Relaxed crystal structures

TlAg2Te2 (I4/mmm), relaxed in r2SCAN:
{"group": "I4/mmm", "cell": {"a": 4.221, "c": 15.879}, "sites": [["Tl", "2a", 0, 0, 0], ["Ag", "4d", 0, 0.5, 0.25], ["Te", "4e", 0, 0, 0.3711]]}

Li4TlTe3 (P4/mmm), relaxed in r2SCAN:
{"group": "P4/mmm", "cell": {"a": 4.688, "c": 9.503}, "sites": [["Tl", "1a", 0, 0, 0], ["Te", "1b", 0, 0, 0.5], ["Te", "2h", 0.5, 0.5, 0.1727], ["Li", "4i", 0, 0.5, 0.3304]]}

TlAgTe2 (I-4m2), relaxed in r2SCAN:
{"group": "I-4m2", "cell": {"a": 4.853, "c": 11.186}, "sites": [["Tl", "2a", 0, 0, 0], ["Ag", "2c", 0, 0.5, 0.25], ["Te", "4e", 0, 0, 0.3753]]}

TlAu2Te2 (I4/mmm), relaxed in r2SCAN:
{"group": "I4/mmm", "cell": {"a": 4.185, "c": 15.757}, "sites": [["Tl", "2a", 0, 0, 0], ["Au", "4d", 0, 0.5, 0.25], ["Te", "4e", 0, 0, 0.3723]]}

TlAg4Te3 (P4/mmm), relaxed in r2SCAN:
{"group": "P4/mmm", "cell": {"a": 4.326, "c": 11.588}, "sites": [["Tl", "1a", 0, 0, 0], ["Te", "1b", 0, 0, 0.5], ["Te", "2h", 0.5, 0.5, 0.173], ["Ag", "4i", 0, 0.5, 0.3294]]}

Li2TlCu2Te3 (P-4m2), relaxed in r2SCAN:
{"group": "P-4m2", "cell": {"a": 4.28, "c": 10.491}, "sites": [["Tl", "1a", 0, 0, 0], ["Te", "1d", 0, 0, 0.5], ["Te", "2f", 0.5, 0.5, 0.1976], ["Cu", "2g", 0, 0.5, 0.3429], ["Li", "2g", 0, 0.5, 0.6571]]}

Li2TlCu2Te3 (P-4m2), no spin, relaxed in r2SCAN:
{"group": "P-4m2", "cell": {"a": 4.28, "c": 10.491}, "sites": [["Tl", "1a", 0, 0, 0], ["Te", "1d", 0, 0, 0.5], ["Te", "2f", 0.5, 0.5, 0.1976], ["Cu", "2g", 0, 0.5, 0.3429], ["Li", "2g", 0, 0.5, 0.6571]]}

TlAg5Te4 (I-4m2), no spin, relaxed in r2SCAN:
{"group": "I-4m2", "cell": {"a": 4.273, "c": 30.498}, "sites": [["Tl", "2a", 0, 0, 0], ["Ag", "2c", 0, 0.5, 0.25], ["Ag", "4f", 0, 0.5, 0.1259], ["Ag", "4f", 0, 0.5, 0.8699], ["Te", "4e", 0, 0, 0.191], ["Te", "4e", 0, 0, 0.4336]]}

TlAg4Te3 (P4/mmm), relaxed in PBEsol:
{"group": "P4/mmm", "cell": {"a": 4.212, "c": 11.448}, "sites": [["Tl", "1a", 0, 0, 0], ["Te", "1b", 0, 0, 0.5], ["Te", "2h", 0.5, 0.5, 0.1671], ["Ag", "4i", 0, 0.5, 0.3276]]}
